Relaxed crystal structures

BaBe2(PO4)2 (P-3m1), relaxed in r2SCAN:
{"group": "P-3m1", "cell": {"a": 5.061, "c": 7.429}, "sites": [["Ba", "1a", 0, 0, 0], ["Be", "2d", "1/3", "2/3", 0.2981], ["P", "2d", "1/3", "2/3", 0.7098], ["O", "2d", "1/3", "2/3", 0.5085], ["O", "6i", 0.496, 0.504, 0.7893]]}

BaMg2(PO4)2 (R-3), relaxed in r2SCAN:
{"group": "R-3", "cell": {"a": 4.85, "c": 23.14}, "sites": [["Ba", "3a", 0, 0, 0], ["Mg", "6c", 0, 0, 0.1704], ["P", "6c", 0, 0, 0.4267], ["O", "6c", 0, 0, 0.3613], ["O", "18f", 0.0246, 0.3696, 0.2177]]}
